Relaxed structures from a DFT study of an adlayer of (CH3)3CN on Si-terminated TaSi2(10-12)

They can include metastable forms and reference structures, such as a clean host or a free molecule. Learned potentials proposed many of the starting structures, and made any amorphous part.

A slab (C28H63N7Si80Ta36), relaxed in rev-vdW-DF2 with the first 60 atoms held:
214
Lattice="14.3049 0 0 -1.4219 14.2341 0 0 0 27.5" pbc="T T F"
Si 10.787 1.638 6
Si 6.519 2.264 6.038
Si -0.297 5.197 6
Si 9.74 5.822 6.038
Si 2.923 8.755 6
Si 12.961 9.381 6.038
Si 6.144 12.314 6
Si 1.877 12.939 6.038
Si 13.721 0.529 6.488
Si 2.636 4.087 6.488
Si 5.857 7.646 6.488
Si 9.078 11.204 6.488
Ta 8.317 0.564 6.88
Si 4.068 1.101 6.86
Ta 11.538 4.123 6.88
Si 7.289 4.66 6.86
Ta 0.454 7.681 6.88
Si 10.509 8.218 6.86
Ta 3.675 11.24 6.88
Si -0.575 11.777 6.86
Ta 0.257 3.004 7.31
Ta 3.478 6.563 7.31
Ta 6.698 10.121 7.31
Ta 9.919 13.68 7.31
Ta 1.67 0.107 7.74
Ta 4.891 3.665 7.74
Ta 8.112 7.224 7.74
Ta 11.332 10.782 7.74
Si 9.069 3.049 7.759
Si 12.289 6.607 7.759
Si 1.205 10.166 7.759
Si 4.426 13.724 7.759
Si 12.182 1.921 8.132
Si 1.098 5.48 8.132
Si 4.319 9.038 8.132
Si 7.539 12.597 8.132
Si 6.761 2.045 8.581
Si 2.493 2.671 8.62
Si 9.981 5.604 8.581
Si 5.714 6.229 8.62
Si 13.202 9.162 8.581
Si 8.935 9.788 8.62
Si 2.118 12.721 8.581
Si 12.156 13.346 8.62
Si 9.695 0.936 9.069
Si 12.915 4.494 9.069
Si 1.831 8.053 9.069
Si 5.052 11.611 9.069
Si 0.042 1.508 9.442
Si 3.263 5.067 9.442
Si 6.483 8.625 9.442
Si 9.704 12.184 9.442
Ta 4.291 0.971 9.461
Ta 7.512 4.53 9.461
Ta 10.733 8.088 9.461
Ta -0.351 11.647 9.461
Ta 10.536 3.411 9.891
Ta -0.548 6.97 9.891
Ta 2.672 10.528 9.891
Ta 5.893 14.087 9.891
Ta 11.954 0.534 10.325
Si 5.039 3.442 10.304
Ta 0.875 4.083 10.321
Si 8.261 6.996 10.289
Ta 4.092 7.658 10.317
Si 11.482 10.561 10.294
Si 0.395 14.114 10.305
Ta 7.303 11.206 10.35
Si 8.162 2.319 10.72
Si 11.394 5.888 10.689
Si 0.31 9.444 10.709
Si 3.52 13.001 10.71
Si 9.178 9.541 11.115
Si 2.723 2.418 11.235
Si 12.79 3.138 11.231
Si 5.927 5.979 11.229
Si 1.703 6.697 11.217
Si 4.93 10.274 11.241
Si 12.387 13.095 11.24
Si 8.141 13.809 11.219
Si 8.928 4.884 11.642
Si 12.156 8.479 11.627
Si 5.708 1.347 11.658
Si 1.04 12.006 11.685
Ta 0.264 1.376 12.031
Ta 3.475 4.931 12.016
Ta 6.723 8.498 12.021
Ta 9.948 12.049 12.001
Si 5.734 12.647 12.129
Si 10.42 1.943 12.163
Si 13.62 5.517 12.15
Si 2.555 9.069 12.164
Ta 9.807 7.347 12.311
Ta 3.35 0.189 12.376
Ta 6.57 3.761 12.376
Ta 12.997 10.855 12.385
Si 12.244 0.116 12.915
Si 1.144 3.647 12.938
Si 4.376 7.217 12.901
Ta 8.002 0.927 13.033
Ta 11.177 4.476 12.974
Ta 0.112 8.063 12.994
Si 7.858 10.621 13.048
Ta 3.334 11.63 13.009
Si 7.511 6.274 13.124
Si 4.255 2.723 13.21
Si 10.47 9.767 13.175
Si -0.417 13.366 13.241
Si 7.869 12.905 13.436
Si 1.5 5.868 13.492
Si 4.754 9.465 13.517
Si 12.638 2.384 13.552
Si 12.034 6.994 13.565
Si 5.51 0.021 13.733
Si 8.714 3.576 13.747
Si 0.838 10.661 13.777
N 4.084 1.275 14.261
N 7.395 4.921 14.277
N -0.6 11.915 14.315
N 12.084 3.616 14.636
N 1.038 7.061 14.623
N 4.284 10.683 14.635
N 7.565 14.153 14.589
H 1.538 1.665 15.181
H 5.41 6.546 15.342
H 11.149 11.176 15.272
H 11.574 0.376 15.393
H 4.944 4.84 15.377
H 3.526 7.524 15.403
H 6.2 12.288 15.416
H 11.815 13.56 15.394
H 10.545 1.824 15.451
H 2.468 3.151 15.493
H 13.716 5.512 15.487
H 1.288 13.601 15.491
H 2.585 9.025 15.566
H 12.325 9.871 15.568
C 3.621 1.313 15.69
C 7.068 5.207 15.723
H 7.65 7.321 15.696
C -1.155 11.891 15.741
C 2.325 2.106 15.809
H 9.355 12.445 15.785
C 10.767 0.871 15.946
C 5.596 5.588 15.851
H 6.581 9.842 15.916
C 12.012 10.879 15.881
H 4.703 13.057 15.942
H 12.115 6.093 16.005
H 8.995 6.205 16.02
C 1.491 7.209 16.021
C 2.765 8.036 16.007
C 8.11 14.221 15.967
H 0.005 3.08 16.123
H 6.927 3.085 16.1
C 12.328 3.929 16.065
H 2.708 5.409 16.086
C 4.676 10.894 16.052
C 12.613 13.277 16.095
H -0.905 14.044 16.054
C 12.894 5.336 16.19
C 7.926 6.385 16.21
H 0.031 8.774 16.242
C 5.391 12.226 16.15
H 2.891 13.564 16.242
C 1.957 14.134 16.18
H 4.832 3.014 16.275
H 10.322 4.645 16.389
H 5.215 8.794 16.382
H 0.454 10.586 16.436
H 2.603 11.405 16.438
H 5.648 1.437 16.462
H 13.037 1.901 16.502
C 5.649 9.796 16.505
C 8.598 12.849 16.477
H 8.358 1.676 16.598
C 4.688 1.965 16.562
C 13.35 2.944 16.638
H 8.461 3.812 16.622
C 7.378 3.971 16.556
C 1.869 5.854 16.646
H 7.809 12.102 16.593
H 1.044 5.136 16.656
C -0.065 11.501 16.746
C 0.427 7.946 16.843
H 7.55 0.133 16.907
C 8.518 0.64 16.912
H 1.989 2.109 16.858
C 11.03 3.973 16.891
H 5.315 5.702 16.911
H 11.688 10.831 16.933
H 0.681 12.286 16.871
H 11.117 1.05 16.974
H 10.552 3.004 17.042
H 3.155 8.143 17.03
C 3.453 10.992 16.992
H -0.418 7.309 17.115
H 12.191 13.271 17.113
H 13.252 5.478 17.22
H 5.789 12.354 17.166
H 1.509 14.162 17.186
H 7.781 6.536 17.292
H 3.151 10.034 17.419
H 9.087 12.98 17.456
H 4.386 1.941 17.622
H 6.988 4.079 17.581
H 5.907 9.927 17.568
H 13.507 3.121 17.715
H 2.207 6.003 17.684
H -0.523 11.307 17.728
H 0.864 8.356 17.767
H 3.683 11.67 17.829
H 8.907 0.647 17.943
H 11.254 4.399 17.882

A slab (C28H63N7Si80Ta36), relaxed in rev-vdW-DF2 with the first 60 atoms held:
214
Lattice="14.3049 0 0 -1.4219 14.2341 0 0 0 27.5" pbc="T T F"
Si 10.787 1.638 6
Si 6.519 2.264 6.038
Si -0.297 5.197 6
Si 9.74 5.822 6.038
Si 2.923 8.755 6
Si 12.961 9.381 6.038
Si 6.144 12.314 6
Si 1.877 12.939 6.038
Si 13.721 0.529 6.488
Si 2.636 4.087 6.488
Si 5.857 7.646 6.488
Si 9.078 11.204 6.488
Ta 8.317 0.564 6.88
Si 4.068 1.101 6.86
Ta 11.538 4.123 6.88
Si 7.289 4.66 6.86
Ta 0.454 7.681 6.88
Si 10.509 8.218 6.86
Ta 3.675 11.24 6.88
Si -0.575 11.777 6.86
Ta 0.257 3.004 7.31
Ta 3.478 6.563 7.31
Ta 6.698 10.121 7.31
Ta 9.919 13.68 7.31
Ta 1.67 0.107 7.74
Ta 4.891 3.665 7.74
Ta 8.112 7.224 7.74
Ta 11.332 10.782 7.74
Si 9.069 3.049 7.759
Si 12.289 6.607 7.759
Si 1.205 10.166 7.759
Si 4.426 13.724 7.759
Si 12.182 1.921 8.132
Si 1.098 5.48 8.132
Si 4.319 9.038 8.132
Si 7.539 12.597 8.132
Si 6.761 2.045 8.581
Si 2.493 2.671 8.62
Si 9.981 5.604 8.581
Si 5.714 6.229 8.62
Si 13.202 9.162 8.581
Si 8.935 9.788 8.62
Si 2.118 12.721 8.581
Si 12.156 13.346 8.62
Si 9.695 0.936 9.069
Si 12.915 4.494 9.069
Si 1.831 8.053 9.069
Si 5.052 11.611 9.069
Si 0.042 1.508 9.442
Si 3.263 5.067 9.442
Si 6.483 8.625 9.442
Si 9.704 12.184 9.442
Ta 4.291 0.971 9.461
Ta 7.512 4.53 9.461
Ta 10.733 8.088 9.461
Ta -0.351 11.647 9.461
Ta 10.536 3.411 9.891
Ta -0.548 6.97 9.891
Ta 2.672 10.528 9.891
Ta 5.893 14.087 9.891
Ta 11.935 0.534 10.289
Si 5.047 3.436 10.296
Ta 0.874 4.081 10.31
Si 8.258 7.006 10.289
Ta 4.093 7.648 10.33
Si 11.499 10.568 10.324
Ta 7.316 11.215 10.331
Si 0.404 14.122 10.299
Si 8.175 2.32 10.704
Si 11.414 5.88 10.674
Si 0.303 9.446 10.713
Si 3.53 12.996 10.706
Si 2.702 2.417 11.248
Si 12.779 3.1 11.174
Si 5.943 5.985 11.213
Si 1.703 6.695 11.226
Si 4.922 10.26 11.228
Si 12.356 13.107 11.208
Si 8.137 13.82 11.224
Si 9.158 9.557 11.258
Si 8.904 4.909 11.649
Si 5.713 1.333 11.665
Si 12.171 8.482 11.656
Si 1.013 12.03 11.72
Ta 0.246 1.399 11.998
Ta 3.503 4.926 12.007
Ta 6.709 8.504 12.011
Ta 9.937 12.072 12.022
Si 13.625 5.457 12.146
Si 2.563 9.055 12.148
Si 10.407 1.975 12.164
Si 5.802 12.634 12.193
Ta 9.816 7.319 12.336
Ta 3.365 0.185 12.368
Ta 6.571 3.767 12.372
Ta 12.994 10.944 12.488
Ta 11.151 4.533 12.832
Si 12.235 0.247 12.876
Si 1.062 3.665 12.928
Si 7.585 10.816 12.941
Ta 8.003 0.949 13.005
Si 4.404 7.2 12.958
Ta 0.127 7.978 13.009
Ta 3.337 11.627 12.993
Si 4.244 2.679 13.183
Si 7.46 6.295 13.173
Si 10.705 9.75 13.224
Si -0.489 13.463 13.197
Si 1.574 5.845 13.495
Si 4.74 9.441 13.514
Si 8.058 13.086 13.549
Si 12.722 2.634 13.583
Si 1.03 10.41 13.616
Si 8.739 3.604 13.746
Si 11.991 7.054 13.669
Si 5.518 0 13.755
N -1.1 12.229 14.234
N 4.118 1.267 14.296
N 7.272 4.903 14.275
N 10.645 8.283 14.307
N 9.024 0.104 14.636
N 1.023 7.012 14.621
N 4.284 10.664 14.624
H 4.624 4.983 15.085
H 10.603 12.08 15.06
H 1.718 2.258 15.24
H 0.567 14.095 15.241
H 5.344 3.378 15.326
H 9.161 6.272 15.271
H 8.21 8.819 15.28
H 5.849 6.965 15.418
H 11.491 10.582 15.354
H 11.598 14.216 15.438
H 11.177 1.469 15.65
H 6.115 12.255 15.643
C 12.681 12.336 15.622
C 3.574 1.228 15.71
H 3.029 3.352 15.746
C 5.312 4.401 15.715
C 6.703 5.001 15.679
C 10.217 8.128 15.749
C 11.354 11.607 15.708
H 2.059 13.293 15.682
H 9.755 2.514 15.789
H 6.76 10.6 15.781
C 2.576 2.368 15.922
H 9.291 10.097 15.877
C 1.424 14.15 15.917
H 0.373 0.222 16.001
H 10.766 6.028 15.957
C 9.867 6.665 16.01
C 9.015 9.039 15.998
C 9.338 0.375 16.064
H 0.287 4.866 16.145
C 6.534 6.457 16.113
C 1.066 6.905 16.092
H 3.246 7.029 16.075
H 7.468 7.018 16.148
C 4.611 10.759 16.061
C 12.395 13.785 16.062
H 7.394 1.299 16.244
C 10.233 1.613 16.196
H 2.602 5.377 16.19
H 13.332 6.112 16.152
H 5.224 8.682 16.22
C 6.029 11.309 16.198
H -0.555 10.584 16.301
H 9.699 13.415 16.302
H 7.602 3.167 16.405
H -0.237 8.602 16.373
H 1.482 9.022 16.351
H 3.739 12.701 16.366
C 0.026 5.862 16.538
C 2.454 6.415 16.523
H 0.359 12.08 16.527
H 8.2 12.474 16.485
H 5.357 0.403 16.639
H 8.634 4.589 16.643
H 12.196 7.754 16.557
H 2.599 11.351 16.619
C -0.642 11.641 16.579
H 5.305 2.169 16.731
C 7.597 4.234 16.656
H 4.926 4.385 16.747
C 0.757 8.271 16.697
C 11.35 8.425 16.748
H 3.526 8.983 16.678
C 4.545 9.384 16.722
H 11.715 9.452 16.737
H 10.982 11.582 16.744
C 8.679 13.44 16.691
C 8.024 0.606 16.813
C 4.693 1.266 16.762
C 3.635 11.688 16.768
H 6.043 13.903 16.931
H 2.196 2.346 16.957
H 9.445 6.566 17.021
H 8.628 8.907 17.022
H 1.07 14.07 16.955
H 6.078 6.488 17.117
H 12.044 13.785 17.107
H 10.468 1.795 17.258
H 6.277 11.486 17.258
H -0.02 5.805 17.637
H 2.559 6.438 17.619
H -1.002 11.702 17.619
H 7.207 4.335 17.683
H 8.211 1.027 17.814
H 4.242 1.198 17.765
H 0.776 8.233 17.797
H 10.984 8.213 17.765
H 4.846 9.45 17.78
H 3.846 11.721 17.849
H 8.738 13.569 17.784

A slab (C28H63N7Si80Ta36), relaxed in rev-vdW-DF2 with the first 60 atoms held:
214
Lattice="14.3049 0 0 -1.4219 14.2341 0 0 0 27.5" pbc="T T F"
Si 10.787 1.638 6
Si 6.519 2.264 6.038
Si -0.297 5.197 6
Si 9.74 5.822 6.038
Si 2.923 8.755 6
Si 12.961 9.381 6.038
Si 6.144 12.314 6
Si 1.877 12.939 6.038
Si 13.721 0.529 6.488
Si 2.636 4.087 6.488
Si 5.857 7.646 6.488
Si 9.078 11.204 6.488
Ta 8.317 0.564 6.88
Si 4.068 1.101 6.86
Ta 11.538 4.123 6.88
Si 7.289 4.66 6.86
Ta 0.454 7.681 6.88
Si 10.509 8.218 6.86
Ta 3.675 11.24 6.88
Si -0.575 11.777 6.86
Ta 0.257 3.004 7.31
Ta 3.478 6.563 7.31
Ta 6.698 10.121 7.31
Ta 9.919 13.68 7.31
Ta 1.67 0.107 7.74
Ta 4.891 3.665 7.74
Ta 8.112 7.224 7.74
Ta 11.332 10.782 7.74
Si 9.069 3.049 7.759
Si 12.289 6.607 7.759
Si 1.205 10.166 7.759
Si 4.426 13.724 7.759
Si 12.182 1.921 8.132
Si 1.098 5.48 8.132
Si 4.319 9.038 8.132
Si 7.539 12.597 8.132
Si 6.761 2.045 8.581
Si 2.493 2.671 8.62
Si 9.981 5.604 8.581
Si 5.714 6.229 8.62
Si 13.202 9.162 8.581
Si 8.935 9.788 8.62
Si 2.118 12.721 8.581
Si 12.156 13.346 8.62
Si 9.695 0.936 9.069
Si 12.915 4.494 9.069
Si 1.831 8.053 9.069
Si 5.052 11.611 9.069
Si 0.042 1.508 9.442
Si 3.263 5.067 9.442
Si 6.483 8.625 9.442
Si 9.704 12.184 9.442
Ta 4.291 0.971 9.461
Ta 7.512 4.53 9.461
Ta 10.733 8.088 9.461
Ta -0.351 11.647 9.461
Ta 10.536 3.411 9.891
Ta -0.548 6.97 9.891
Ta 2.672 10.528 9.891
Ta 5.893 14.087 9.891
Ta 11.947 0.535 10.319
Si 5.058 3.447 10.328
Ta 0.878 4.084 10.328
Si 8.263 7.003 10.295
Ta 4.076 7.642 10.282
Si 11.505 10.563 10.322
Ta 7.318 11.198 10.307
Si 0.399 14.118 10.293
Si 8.16 2.326 10.715
Si 11.393 5.885 10.694
Si 0.311 9.436 10.707
Si 3.54 13 10.67
Si 2.726 2.428 11.248
Si 12.78 3.146 11.22
Si 5.919 5.984 11.214
Si 1.696 6.693 11.228
Si 4.92 10.216 11.158
Si 12.382 13.093 11.198
Si 8.139 13.816 11.232
Si 9.149 9.542 11.25
Si 5.72 1.361 11.664
Si 8.874 4.909 11.717
Si 12.155 8.483 11.665
Si 0.997 12.029 11.711
Ta 0.255 1.391 11.998
Ta 3.494 4.952 12.019
Ta 6.691 8.516 11.997
Ta 9.934 12.05 12.005
Si 13.66 5.495 12.143
Si 5.764 12.572 12.137
Si 10.438 1.933 12.166
Si 2.579 9.055 12.154
Ta 3.364 0.191 12.354
Ta 9.805 7.303 12.353
Ta 6.551 3.824 12.502
Ta 13.006 10.94 12.517
Ta 3.29 11.648 12.819
Si 12.232 0.128 12.927
Si 4.385 7.35 12.875
Si 7.502 10.793 12.926
Ta 7.977 0.858 13.01
Si 1.168 3.649 12.95
Ta 11.204 4.527 12.966
Ta 0.128 8.017 13.019
Si 4.255 2.633 13.24
Si 7.387 6.345 13.203
Si 10.675 9.79 13.208
Si -0.468 13.462 13.218
Si 12.63 2.369 13.523
Si 1.542 5.875 13.539
Si 8.029 12.975 13.52
Si 8.905 3.287 13.609
Si 4.888 9.765 13.562
Si 1.114 10.398 13.623
Si 11.956 7.114 13.707
Si 4.12 14.167 13.68
N -1.088 12.195 14.234
N 4.166 1.145 14.3
N 6.795 5.111 14.253
N 10.546 8.341 14.28
N 12.225 3.648 14.596
N 7.42 14.111 14.643
N 1.071 7.094 14.657
H 4.207 5.246 15.121
H 1.736 1.746 15.19
H 8.061 9.034 15.22
H 10.638 12.389 15.153
H 8.666 6.622 15.267
H 1.135 13.424 15.281
H 4.884 3.634 15.369
H 5.619 7.293 15.411
H 11.285 10.76 15.374
H 13.384 0.081 15.496
H 3.598 7.675 15.47
H 2.622 9.161 15.574
C 12.746 12.311 15.639
C 3.698 1.002 15.731
C 4.896 4.662 15.746
C 6.3 5.234 15.653
H 10.264 6.076 15.678
C 10.034 8.243 15.697
H 2.821 2.993 15.841
H 13.299 5.723 15.835
H 9.22 10.277 15.751
C 11.328 11.784 15.755
C 2.515 1.94 15.94
H 0.325 3.486 15.86
C 9.513 6.833 15.926
C 8.892 9.24 15.912
H 2.739 13.112 15.939
H 5.286 13.089 15.935
H 0.785 0.033 16.006
H 13.746 1.953 16.025
C 2.807 8.18 16.038
H 6.597 11.902 16.033
C 1.872 13.789 16.007
H 7.359 1.415 16.125
C 12.486 3.724 16.05
C 6.189 6.692 16.134
C 1.53 7.334 16.052
C 12.701 13.767 16.101
C 7.282 13.976 16.108
H 2.503 5.387 16.176
H 0.144 8.958 16.215
H 7.198 3.373 16.294
H 7.152 7.178 16.289
H -0.813 10.417 16.33
C 13.789 2.993 16.368
H 0.405 11.701 16.414
H 8.86 12.529 16.445
C 6.251 12.876 16.416
H 9.435 14.214 16.383
H 9.031 1.841 16.522
H 11.238 2.008 16.501
H 10.378 3.569 16.539
H 8.258 4.77 16.521
C 12.64 5.167 16.518
H 12.005 7.807 16.485
H 5.294 2.281 16.568
C 7.218 4.429 16.583
H 11.677 5.675 16.578
C -0.659 11.475 16.556
H 5.575 0.534 16.722
C 8.252 1.084 16.666
C 4.809 1.318 16.741
C 11.166 8.476 16.707
H 11.544 9.499 16.707
C 8.619 13.563 16.727
C 11.322 3.064 16.794
H 4.545 4.66 16.79
C 1.807 6.002 16.759
C 0.457 8.099 16.817
H 11 11.787 16.807
H 2.087 1.807 16.945
H 0.884 5.431 16.905
H 8.513 9.162 16.945
H 9.203 6.705 16.974
H -0.417 7.472 17.021
H 1.455 13.711 17.023
H 5.647 6.718 17.093
H 3.168 8.348 17.066
H 12.386 13.823 17.156
H 13.985 2.989 17.452
H 13.077 5.185 17.53
H 6.095 12.788 17.504
H 6.88 4.512 17.63
H -0.922 11.641 17.613
H 8.014 1.015 17.74
H 2.261 6.182 17.747
H 10.807 8.249 17.723
H 4.378 1.334 17.755
H 0.852 8.468 17.776
H 8.567 13.611 17.827
H 11.47 3.115 17.885

A slab (C32H72N8Si80Ta36), relaxed in rev-vdW-DF2 with the first 60 atoms held:
228
Lattice="14.3049 0 0 -1.4219 14.2341 0 0 0 27.5" pbc="T T F"
Si 10.787 1.638 6
Si 6.519 2.264 6.038
Si -0.297 5.197 6
Si 9.74 5.822 6.038
Si 2.923 8.755 6
Si 12.961 9.381 6.038
Si 6.144 12.314 6
Si 1.877 12.939 6.038
Si 13.721 0.529 6.488
Si 2.636 4.087 6.488
Si 5.857 7.646 6.488
Si 9.078 11.204 6.488
Ta 8.317 0.564 6.88
Si 4.068 1.101 6.86
Ta 11.538 4.123 6.88
Si 7.289 4.66 6.86
Ta 0.454 7.681 6.88
Si 10.509 8.218 6.86
Ta 3.675 11.24 6.88
Si -0.575 11.777 6.86
Ta 0.257 3.004 7.31
Ta 3.478 6.563 7.31
Ta 6.698 10.121 7.31
Ta 9.919 13.68 7.31
Ta 1.67 0.107 7.74
Ta 4.891 3.665 7.74
Ta 8.112 7.224 7.74
Ta 11.332 10.782 7.74
Si 9.069 3.049 7.759
Si 12.289 6.607 7.759
Si 1.205 10.166 7.759
Si 4.426 13.724 7.759
Si 12.182 1.921 8.132
Si 1.098 5.48 8.132
Si 4.319 9.038 8.132
Si 7.539 12.597 8.132
Si 6.761 2.045 8.581
Si 2.493 2.671 8.62
Si 9.981 5.604 8.581
Si 5.714 6.229 8.62
Si 13.202 9.162 8.581
Si 8.935 9.788 8.62
Si 2.118 12.721 8.581
Si 12.156 13.346 8.62
Si 9.695 0.936 9.069
Si 12.915 4.494 9.069
Si 1.831 8.053 9.069
Si 5.052 11.611 9.069
Si 0.042 1.508 9.442
Si 3.263 5.067 9.442
Si 6.483 8.625 9.442
Si 9.704 12.184 9.442
Ta 4.291 0.971 9.461
Ta 7.512 4.53 9.461
Ta 10.733 8.088 9.461
Ta -0.351 11.647 9.461
Ta 10.536 3.411 9.891
Ta -0.548 6.97 9.891
Ta 2.672 10.528 9.891
Ta 5.893 14.087 9.891
Ta 11.949 0.548 10.317
Si 5.041 3.444 10.296
Ta 0.872 4.091 10.336
Si 8.261 6.997 10.291
Ta 4.085 7.665 10.316
Si 11.482 10.561 10.296
Ta 7.314 11.208 10.336
Si 0.398 14.114 10.291
Si 8.17 2.321 10.721
Si 11.394 5.883 10.688
Si 0.307 9.438 10.721
Si 3.531 13 10.688
Si 2.72 2.414 11.208
Si 12.786 3.149 11.226
Si 5.929 5.986 11.209
Si 1.706 6.706 11.225
Si 9.162 9.531 11.209
Si 4.922 10.266 11.226
Si 12.37 13.102 11.209
Si 8.148 13.823 11.226
Si 5.732 1.349 11.627
Si 12.174 8.466 11.627
Si 8.915 4.891 11.685
Si 1.052 12.008 11.685
Ta 0.264 1.388 12.016
Ta 3.491 4.927 12.009
Ta 6.706 8.505 12.016
Ta 9.933 12.044 12.009
Si 10.411 1.969 12.172
Si 13.64 5.514 12.152
Si 2.547 9.086 12.172
Si 5.777 12.631 12.152
Ta 3.371 0.19 12.337
Ta 9.813 7.307 12.337
Ta 6.566 3.768 12.362
Ta 13.008 10.885 12.362
Si 12.252 0.116 12.887
Si 4.388 7.233 12.887
Ta 8.011 0.932 13.038
Si 1.214 3.612 12.969
Ta 11.2 4.525 12.979
Ta 0.148 8.049 13.038
Si 7.655 10.729 12.969
Ta 3.337 11.642 12.979
Si 4.238 2.667 13.174
Si 7.442 6.29 13.16
Si 10.68 9.784 13.175
Si -0.422 13.407 13.16
Si 12.628 2.385 13.53
Si 1.5 5.85 13.482
Si 4.765 9.502 13.53
Si 7.942 12.967 13.482
Si 11.984 7.115 13.658
Si 4.121 14.233 13.658
Si 8.663 3.603 13.826
Si 0.799 10.72 13.826
N 4.165 1.223 14.262
N 7.222 4.934 14.301
N 10.606 8.339 14.262
N -0.641 12.05 14.301
N 12.139 3.617 14.63
N 1.12 7.069 14.637
N 4.275 10.734 14.631
N 7.562 14.186 14.637
H 4.532 5.097 14.95
H 10.973 12.211 14.953
H 13.793 0.023 15.3
H 1.738 1.803 15.283
H 5.185 3.487 15.321
H 8.949 6.503 15.286
H 5.936 7.143 15.299
H 8.18 8.921 15.283
H 11.628 10.602 15.324
H 1.089 13.618 15.284
H 11.591 0.138 15.399
H 3.727 7.255 15.401
H 10.769 1.722 15.477
H -0.42 5.402 15.518
H 2.905 8.839 15.478
H 6.023 12.518 15.518
C 5.164 4.532 15.648
C 3.745 1.117 15.709
C 6.574 5.092 15.673
C 10.187 8.235 15.709
C 11.607 11.647 15.65
C 13.015 12.208 15.673
H 2.855 3.103 15.764
H 10.556 6.093 15.843
H 9.298 10.221 15.763
H 2.695 13.211 15.845
H 2.543 5.168 15.917
H 8.985 12.286 15.918
C 9.526 0.034 16.019
C 10.871 0.745 15.964
C 2.572 2.058 15.953
H 0.129 3.026 15.979
H 12.309 6.053 15.955
C 9.739 6.806 15.98
C 1.662 7.151 16.019
C 3.007 7.861 15.965
C 9.014 9.176 15.953
H 6.571 10.141 15.979
H 4.447 13.17 15.956
C 1.877 13.922 15.98
H 5.877 1.427 16.136
C 12.445 3.877 16.061
C 6.433 6.562 16.09
H 12.318 8.562 16.132
C 4.582 10.994 16.061
C 12.874 13.679 16.089
C 13.036 5.272 16.197
C 5.174 12.389 16.198
H 10.278 3.947 16.333
H 7.381 7.048 16.323
H 2.415 11.064 16.333
H -0.482 14.167 16.316
H 13.171 1.851 16.424
H 5.306 8.967 16.424
H 8.502 1.854 16.5
C 13.505 2.888 16.55
H 7.352 3.257 16.512
H 0.641 8.972 16.503
C 5.642 10.004 16.55
H -0.508 10.374 16.512
C 1.947 5.763 16.623
C 8.39 12.881 16.624
C 4.919 1.436 16.673
C 7.374 4.331 16.727
H 4.722 4.58 16.655
C 11.362 8.553 16.672
C -0.487 11.449 16.727
H 11.166 11.695 16.658
H 8.417 4.663 16.771
H 0.556 11.783 16.77
C 8.587 0.841 16.909
C 11.176 3.801 16.948
H 1.051 5.196 16.879
C 0.723 7.957 16.909
C 3.313 10.918 16.948
H 7.494 12.314 16.881
H 7.589 0.394 16.96
H 11.265 0.876 16.983
H 2.229 1.982 16.998
H 5.802 6.614 16.991
H 9.383 6.718 17.018
H -0.277 7.512 16.956
H 3.4 7.993 16.984
H 8.671 9.1 16.998
H 12.248 13.731 16.994
H 1.518 13.835 17.017
H 4.807 2.413 17.156
H 13.356 5.435 17.238
H 11.241 9.523 17.169
H 5.493 12.55 17.238
H 4.977 0.681 17.472
H 11.08 2.838 17.46
H 2.546 5.883 17.541
H 11.432 7.789 17.461
H 3.217 9.956 17.46
H 8.989 13.001 17.541
H 13.725 3.049 17.618
H 5.861 10.165 17.618
H 6.922 4.481 17.721
H 11.2 4.586 17.719
H -0.939 11.599 17.721
H 3.337 11.704 17.718
H 8.993 0.914 17.931
H 1.126 8.027 17.932
